Relaxed structures: Pnma MoO3(100) on P-3m1 CaMg2N2(0001)

3 cells of MoO3(100) on 4 of CaMg2N2(0001), with [010] along [11-20]; the film is strained by +4.3% and −4.4% in the plane and +0.7% along its normal. The learned potential PET-MAD placed the film on the substrate, for up to three pairs of terminations. DFT then relaxed up to 6 Å on each side of the interface, with the rest of the substrate held and the rest of the film rigid, and the same atoms of each slab alone.

The interface (12 Ca, 24 Mg, 18 Mo, 24 N and 54 O atoms), relaxed in r2SCAN+rVV10:
132
Lattice="3.5231 0 0 0 12.2045 0 0 0 51.84" pbc="T T F"
Mg 1.762 1.019 6.601
Mg 0 4.07 6.601
Mg 1.762 7.121 6.601
Mg 0 10.172 6.601
N 0.001 2.035 7.192
N 1.762 5.086 7.192
N 0.001 8.137 7.192
N 1.762 11.188 7.192
Ca 0.007 0.004 8.794
Ca 1.768 3.055 8.794
Ca 0.007 6.106 8.794
Ca 1.768 9.157 8.794
N 1.763 1.017 10.419
N 0.001 4.068 10.419
N 1.763 7.119 10.419
N 0.001 10.17 10.419
Mg 0.001 2.034 10.965
Mg 1.762 5.085 10.965
Mg 0.001 8.136 10.965
Mg 1.762 11.188 10.965
Mg 1.762 1.017 12.654
Mg 0 4.068 12.654
Mg 1.762 7.119 12.654
Mg 0 10.171 12.654
N 0 2.034 13.212
N 1.762 5.085 13.212
N 0 8.136 13.212
N 1.762 11.188 13.212
Ca 0 0 14.829
Ca 1.762 3.051 14.829
Ca 0 6.102 14.829
Ca 1.762 9.153 14.829
N 1.762 1.017 16.445
N 0 4.068 16.445
N 1.762 7.119 16.445
N 0 10.171 16.445
Mg 0 2.034 17.004
Mg 1.762 5.085 17.004
Mg 0 8.136 17.004
Mg 1.762 11.188 17.004
Mg 1.762 1.026 18.707
Mg 3.521 4.072 18.73
Mg 1.758 7.112 18.729
Mg 0.001 10.165 18.714
N 0 2.034 19.228
N 1.762 11.188 19.224
N 1.759 5.084 19.256
N 3.521 8.134 19.253
Ca 0.001 0.012 20.866
Ca 1.754 3.053 20.945
Ca 1.768 9.138 20.924
Ca 3.506 6.101 20.975
N 1.783 1.003 22.346
N 3.476 4.033 22.439
N 3.51 10.205 22.391
N 1.778 7.128 22.47
Mg 1.749 11.21 23.077
Mg 0.019 1.96 23.168
Mg 1.698 5.075 23.244
Mg 0.033 8.186 23.229
O 0.392 1.158 25.049
O 0.874 5.128 25.145
O 0.505 8.908 25.111
O 0.565 11.069 26.739
Mo 0.541 1.244 26.771
Mo 0.555 9.31 26.789
Mo 0.664 5.288 26.855
O 0.597 2.981 26.964
O 0.6 7.026 27.02
O 2.311 0.854 27.361
O 2.322 9.029 27.417
O 2.413 4.93 27.454
O 0.56 0.909 29.142
O 0.612 4.982 29.183
O 0.575 9.069 29.154
O 2.351 2.844 29.58
O 2.352 6.938 29.575
O 2.326 11.005 29.566
Mo 2.324 0.515 29.777
Mo 2.37 4.56 29.785
Mo 2.338 8.651 29.778
O 2.345 0.724 31.44
O 2.345 4.792 31.44
O 2.345 8.861 31.44
O 0.566 2.683 31.906
O 0.566 6.751 31.906
O 0.566 10.819 31.906
Mo 0.565 2.502 33.576
Mo 0.565 6.57 33.576
Mo 0.565 10.639 33.576
O 0.564 0.801 33.801
O 0.564 4.869 33.801
O 0.564 8.937 33.801
O 2.327 2.905 34.181
O 2.327 6.974 34.181
O 2.327 11.042 34.181
O 0.557 2.963 35.998
O 0.557 7.031 35.998
O 0.557 11.099 35.998
O 2.318 0.99 36.374
O 2.318 5.059 36.374
O 2.318 9.127 36.374
Mo 2.32 3.355 36.597
Mo 2.32 7.423 36.597
Mo 2.32 11.491 36.597
O 2.321 3.177 38.268
O 2.321 7.245 38.268
O 2.321 11.314 38.268
O 0.586 1.022 38.755
O 0.586 5.09 38.755
O 0.586 9.158 38.755
Mo 0.579 1.213 40.421
Mo 0.579 5.281 40.421
Mo 0.579 9.349 40.421
O 0.576 2.923 40.641
O 0.576 6.991 40.641
O 0.576 11.059 40.641
O 2.339 0.798 41.019
O 2.339 4.866 41.019
O 2.339 8.934 41.019
O 0.578 0.856 42.868
O 0.578 4.924 42.868
O 0.578 8.992 42.868
O 2.34 2.797 43.286
O 2.34 6.865 43.286
O 2.34 10.933 43.286
Mo 2.339 0.45 43.476
Mo 2.339 4.518 43.476
Mo 2.339 8.586 43.476
O 2.338 0.669 45.128
O 2.338 4.737 45.128
O 2.338 8.806 45.128

The strained slab of Pnma MoO3(100) alone (18 Mo and 54 O atoms), relaxed in r2SCAN+rVV10:
72
Lattice="3.5231 0 0 0 12.2045 0 0 0 33.6" pbc="T T F"
O 0.547 1.044 6.825
O 0.547 5.112 6.825
O 0.547 9.18 6.825
Mo 0.547 1.26 8.479
Mo 0.547 5.329 8.479
Mo 0.547 9.397 8.479
O 0.548 2.982 8.661
O 0.548 7.05 8.661
O 0.548 11.118 8.661
O 2.308 0.846 9.079
O 2.308 4.915 9.079
O 2.308 8.983 9.079
O 0.552 0.9 10.886
O 0.553 4.968 10.886
O 0.553 9.036 10.886
O 2.313 2.84 11.268
O 2.313 6.909 11.268
O 2.312 10.977 11.268
Mo 2.314 0.483 11.481
Mo 2.314 4.551 11.481
Mo 2.314 8.62 11.481
O 2.316 0.69 13.144
O 2.316 4.758 13.144
O 2.316 8.826 13.144
O 0.537 2.648 13.609
O 0.537 6.717 13.609
O 0.537 10.785 13.609
Mo 0.536 2.468 15.279
Mo 0.536 6.536 15.279
Mo 0.536 10.604 15.279
O 0.534 0.766 15.504
O 0.534 4.834 15.504
O 0.534 8.903 15.504
O 2.298 2.871 15.884
O 2.298 6.939 15.884
O 2.298 11.007 15.884
O 0.528 2.928 17.702
O 0.528 6.996 17.702
O 0.528 11.064 17.702
O 2.288 0.956 18.078
O 2.288 5.024 18.078
O 2.288 9.092 18.078
Mo 2.29 3.32 18.301
Mo 2.29 7.388 18.301
Mo 2.29 11.457 18.301
O 2.292 3.143 19.972
O 2.292 7.211 19.972
O 2.292 11.279 19.972
O 0.556 0.987 20.458
O 0.556 5.055 20.458
O 0.556 9.123 20.458
Mo 0.55 1.178 22.125
Mo 0.55 5.247 22.125
Mo 0.55 9.315 22.125
O 0.547 2.888 22.345
O 0.547 6.956 22.345
O 0.547 11.025 22.345
O 2.31 0.763 22.722
O 2.31 4.832 22.722
O 2.31 8.9 22.722
O 0.549 0.821 24.571
O 0.549 4.889 24.571
O 0.549 8.957 24.571
O 2.311 2.762 24.989
O 2.311 6.831 24.989
O 2.311 10.899 24.989
Mo 2.31 0.415 25.179
Mo 2.31 4.484 25.179
Mo 2.31 8.552 25.179
O 2.309 0.635 26.831
O 2.309 4.703 26.831
O 2.309 8.771 26.831
